Relaxed structures: P63/mmc PdTe(10-10) on Pm-3m BaZrO3(100)

3 cells of PdTe(10-10) on 4 of BaZrO3(100), with [1-210] along [010]; the film is strained by +0.6% and −2.0% in the plane and +0.8% along its normal. The learned potential PET-MAD placed the film on the substrate, for up to three pairs of terminations. DFT then relaxed up to 6 Å on each side of the interface, with the rest of the substrate held and the rest of the film rigid, and the same atoms of each slab alone.

The interface (20 Ba, 60 O, 24 Pd, 24 Te and 20 Zr atoms), relaxed in r2SCAN+rVV10:
148
Lattice="4.1947 0 0 0 16.7788 0 0 0 48" pbc="T T F"
O 0.002 2.095 6.752
Zr 2.095 2.093 6.78
O 2.101 4.192 6.753
O 0.002 6.289 6.752
Zr 2.095 6.288 6.78
O 2.101 8.387 6.753
O 0.002 10.484 6.752
Zr 2.095 10.483 6.78
O 2.101 12.582 6.753
O 0.002 14.679 6.752
Zr 2.095 14.677 6.78
O 2.101 16.776 6.753
Ba 4.193 4.192 8.687
Ba 4.193 8.387 8.687
Ba 4.193 12.581 8.687
Ba 4.193 16.776 8.687
O 2.1 2.096 8.763
O 2.1 6.29 8.763
O 2.1 10.485 8.763
O 2.1 14.68 8.763
O 2.1 -0.001 10.875
O 0.001 2.095 10.873
Zr 2.095 2.096 10.883
O 2.1 4.194 10.875
O 0.001 6.289 10.873
Zr 2.095 6.291 10.883
O 2.1 8.388 10.875
O 0.001 10.484 10.873
Zr 2.095 10.486 10.883
O 2.1 12.583 10.875
O 0.001 14.679 10.873
Zr 2.095 14.68 10.883
Ba 0 0 12.958
O 2.097 2.097 12.958
Ba 0 4.195 12.958
O 2.097 6.292 12.958
Ba 0 8.389 12.958
O 2.097 10.487 12.958
Ba 0 12.584 12.958
O 2.097 14.681 12.958
O 2.097 0 15.055
O 0 2.097 15.055
Zr 2.097 2.097 15.055
O 2.097 4.195 15.055
O 0 6.292 15.055
Zr 2.097 6.292 15.055
O 2.097 8.389 15.055
O 0 10.487 15.055
Zr 2.097 10.487 15.055
O 2.097 12.584 15.055
O 0 14.681 15.055
Zr 2.097 14.681 15.055
Ba 0 0 17.152
O 2.097 2.097 17.152
Ba 0 4.195 17.152
O 2.097 6.292 17.152
Ba 0 8.389 17.152
O 2.097 10.487 17.152
Ba 0 12.584 17.152
O 2.097 14.681 17.152
O 2.097 0 19.25
O 0 2.097 19.25
Zr 2.097 2.097 19.25
O 2.097 4.195 19.25
O 0 6.292 19.25
Zr 2.097 6.292 19.25
O 2.097 8.389 19.25
O 0 10.487 19.25
Zr 2.097 10.487 19.25
O 2.097 12.584 19.25
O 0 14.681 19.25
Zr 2.097 14.681 19.25
Ba 4.193 4.234 21.345
O 2.098 6.25 21.329
Ba 4.192 8.394 21.318
O 2.098 10.487 21.32
Ba 4.192 12.58 21.319
O 2.098 14.724 21.329
Ba 4.193 16.738 21.346
O 2.097 2.098 21.4
O 4.193 6.295 23.422
O 2.095 8.385 23.427
O 4.191 10.486 23.413
O 2.095 12.589 23.427
O 4.193 14.68 23.422
O 2.095 0.027 23.463
Zr 2.095 2.097 23.461
O 2.095 4.169 23.464
Zr 2.094 6.305 23.472
Zr 2.09 10.486 23.452
Zr 2.094 14.667 23.473
O 4.193 2.099 23.618
Ba 4.176 8.489 25.437
Ba 4.175 12.476 25.44
Ba 4.191 4.394 25.504
O 2.103 6.177 25.48
O 2.104 10.489 25.464
O 2.103 14.801 25.481
Ba 4.191 16.577 25.506
O 2.098 2.101 25.74
Te 2.079 2.099 27.794
Te 2.067 7.678 28.262
Te 2.066 13.3 28.261
Pd 4.168 0.717 29.045
Pd 4.168 3.483 29.042
Pd 4.164 6.256 29.369
Pd 4.165 9.079 29.369
Pd 4.164 11.9 29.371
Pd 4.164 14.723 29.368
Te 2.066 4.77 30.301
Te 2.066 16.209 30.302
Te 2.065 10.49 30.365
Te 4.161 2.101 31.601
Te 4.159 7.648 31.76
Te 4.159 13.332 31.76
Pd 2.061 0.71 32.782
Pd 2.062 3.493 32.783
Pd 2.06 6.267 32.841
Pd 2.061 9.092 32.822
Pd 2.06 11.889 32.822
Pd 2.061 14.714 32.841
Te 4.157 4.898 34.042
Te 4.157 10.491 34.042
Te 4.157 16.084 34.042
Te 2.06 2.101 35.255
Te 2.06 7.694 35.255
Te 2.06 13.287 35.255
Pd 4.155 0.708 36.466
Pd 4.16 3.49 36.468
Pd 4.155 6.301 36.466
Pd 4.16 9.083 36.468
Pd 4.155 11.894 36.466
Pd 4.16 14.676 36.468
Te 2.061 4.894 37.611
Te 2.061 10.487 37.611
Te 2.061 16.08 37.611
Te 4.163 2.093 38.988
Te 4.163 7.686 38.988
Te 4.163 13.279 38.988
Pd 2.067 0.677 40.029
Pd 2.069 3.505 40.027
Pd 2.067 6.27 40.029
Pd 2.069 9.098 40.027
Pd 2.067 11.863 40.029
Pd 2.069 14.691 40.027
Te 4.165 4.888 41.236
Te 4.165 10.481 41.236
Te 4.165 16.074 41.236

The strained slab of P63/mmc PdTe(10-10) alone (24 Pd and 24 Te atoms), relaxed in r2SCAN+rVV10:
48
Lattice="4.1947 0 0 0 16.7788 0 0 0 26.88" pbc="T T F"
Te 2.051 2.098 6.901
Te 2.045 7.69 6.902
Te 2.05 13.283 6.902
Pd 4.154 0.709 8.079
Pd 4.143 3.49 8.075
Pd 4.143 6.302 8.082
Pd 4.142 9.082 8.076
Pd 4.142 11.895 8.081
Pd 4.154 14.675 8.076
Te 2.046 4.895 9.117
Te 2.045 10.489 9.117
Te 2.055 16.082 9.117
Te 4.144 2.103 10.498
Te 4.143 7.696 10.498
Te 4.144 13.29 10.498
Pd 2.046 0.703 11.605
Pd 2.046 3.507 11.605
Pd 2.045 6.296 11.606
Pd 2.046 9.1 11.605
Pd 2.046 11.889 11.605
Pd 2.047 14.693 11.605
Te 4.143 4.904 12.832
Te 4.143 10.497 12.832
Te 4.143 16.09 12.832
Te 2.046 2.108 14.045
Te 2.046 7.701 14.045
Te 2.046 13.294 14.045
Pd 4.141 0.715 15.256
Pd 4.146 3.497 15.257
Pd 4.141 6.308 15.256
Pd 4.146 9.089 15.257
Pd 4.141 11.901 15.256
Pd 4.146 14.682 15.257
Te 2.047 4.901 16.401
Te 2.047 10.494 16.401
Te 2.047 16.087 16.401
Te 4.149 2.1 17.778
Te 4.149 7.692 17.778
Te 4.149 13.286 17.778
Pd 2.053 0.683 18.819
Pd 2.054 3.512 18.816
Pd 2.053 6.276 18.819
Pd 2.054 9.105 18.816
Pd 2.053 11.869 18.819
Pd 2.054 14.698 18.816
Te 4.15 4.894 20.025
Te 4.15 10.487 20.025
Te 4.15 16.08 20.025

The interface (20 Ba, 60 O, 24 Pd, 24 Te and 20 Zr atoms), relaxed in r2SCAN+rVV10:
148
Lattice="4.1947 0 0 0 16.7788 0 0 0 48" pbc="T T F"
O 2.089 2.092 6.514
O 2.089 6.287 6.514
O 2.089 10.481 6.514
O 2.089 14.676 6.514
Ba 0.007 0.002 6.664
Ba 0.007 4.197 6.664
Ba 0.007 8.392 6.664
Ba 0.007 12.586 6.664
Zr 2.098 2.097 8.556
O 4.193 2.091 8.582
O 2.095 4.192 8.582
Zr 2.098 6.291 8.556
O 4.193 6.285 8.582
O 2.095 8.387 8.582
Zr 2.098 10.486 8.556
O 4.193 10.48 8.582
O 2.095 12.582 8.582
Zr 2.098 14.681 8.556
O 4.193 14.675 8.582
O 2.095 16.776 8.582
Ba 0 -0.001 10.729
O 2.097 2.096 10.706
Ba 0 4.194 10.729
O 2.097 6.29 10.706
Ba 0 8.389 10.729
O 2.097 10.485 10.706
Ba 0 12.583 10.729
O 2.097 14.68 10.706
O 2.097 0 12.796
O 0 2.097 12.796
Zr 2.097 2.097 12.796
O 2.097 4.195 12.796
O 0 6.292 12.796
Zr 2.097 6.292 12.796
O 2.097 8.389 12.796
O 0 10.487 12.796
Zr 2.097 10.487 12.796
O 2.097 12.584 12.796
O 0 14.681 12.796
Zr 2.097 14.681 12.796
Ba 0 0 14.893
O 2.097 2.097 14.893
Ba 0 4.195 14.893
O 2.097 6.292 14.893
Ba 0 8.389 14.893
O 2.097 10.487 14.893
Ba 0 12.584 14.893
O 2.097 14.681 14.893
O 2.097 0 16.991
O 0 2.097 16.991
Zr 2.097 2.097 16.991
O 2.097 4.195 16.991
O 0 6.292 16.991
Zr 2.097 6.292 16.991
O 2.097 8.389 16.991
O 0 10.487 16.991
Zr 2.097 10.487 16.991
O 2.097 12.584 16.991
O 0 14.681 16.991
Zr 2.097 14.681 16.991
Ba 0 0 19.088
O 2.097 2.097 19.088
Ba 0 4.195 19.088
O 2.097 6.292 19.088
Ba 0 8.389 19.088
O 2.097 10.487 19.088
Ba 0 12.584 19.088
O 2.097 14.681 19.088
O 0 2.098 21.159
Zr 2.097 2.097 21.163
O 2.097 4.199 21.174
O 0 6.297 21.175
Zr 2.097 6.294 21.169
O 2.097 8.392 21.177
O 0 10.486 21.186
Zr 2.097 10.486 21.171
O 2.097 12.579 21.18
O 0 14.676 21.172
Zr 2.097 14.679 21.169
O 2.097 16.775 21.171
Ba 0 0.009 23.338
O 2.097 2.096 23.265
Ba 0 4.181 23.339
O 2.097 6.311 23.293
O 2.097 10.476 23.313
O 2.097 14.671 23.288
Ba 0 8.375 23.376
Ba 0 12.599 23.369
O 0 2.096 25.244
O 2.097 0.001 25.259
Zr 2.097 2.092 25.27
O 2.097 4.191 25.256
Zr 2.097 6.242 25.287
O 0 6.284 25.292
O 2.097 8.39 25.316
O 0 10.487 25.347
Zr 2.097 10.494 25.293
O 2.097 12.581 25.283
O 0 14.685 25.287
Zr 2.097 14.723 25.285
Te 2.097 7.756 28.194
Te 2.097 13.34 28.235
Te 2.097 2.16 28.404
Pd 4.194 9.151 29.349
Pd 4.194 6.382 29.367
Pd 4.194 11.938 29.375
Pd 0 14.715 29.395
Pd 4.194 0.75 29.506
Pd 0 3.57 29.504
Te 2.097 5.014 30.472
Te 2.096 10.538 30.471
Te 2.097 16.089 30.481
Te 4.193 7.774 31.807
Te 4.193 13.314 31.824
Te 4.193 2.161 31.899
Pd 2.095 6.36 32.936
Pd 2.096 14.732 32.942
Pd 2.095 0.744 32.976
Pd 2.096 3.572 32.979
Pd 2.096 9.154 32.952
Pd 2.095 11.934 32.958
Te 4.193 4.952 34.185
Te 4.193 10.545 34.185
Te 4.193 16.138 34.185
Te 2.096 2.156 35.398
Te 2.096 7.749 35.398
Te 2.096 13.342 35.398
Pd 4.191 0.763 36.609
Pd 0.001 3.544 36.61
Pd 4.191 6.356 36.609
Pd 0.001 9.137 36.61
Pd 4.191 11.949 36.609
Pd 0.001 14.73 36.61
Te 2.097 4.949 37.754
Te 2.097 10.542 37.754
Te 2.097 16.135 37.754
Te 0.004 2.147 39.131
Te 0.004 7.74 39.131
Te 0.004 13.333 39.131
Pd 2.103 0.731 40.172
Pd 2.104 3.56 40.169
Pd 2.103 6.324 40.172
Pd 2.104 9.153 40.169
Pd 2.103 11.917 40.172
Pd 2.104 14.745 40.169
Te 0.006 4.942 41.378
Te 0.006 10.535 41.378
Te 0.006 16.128 41.378
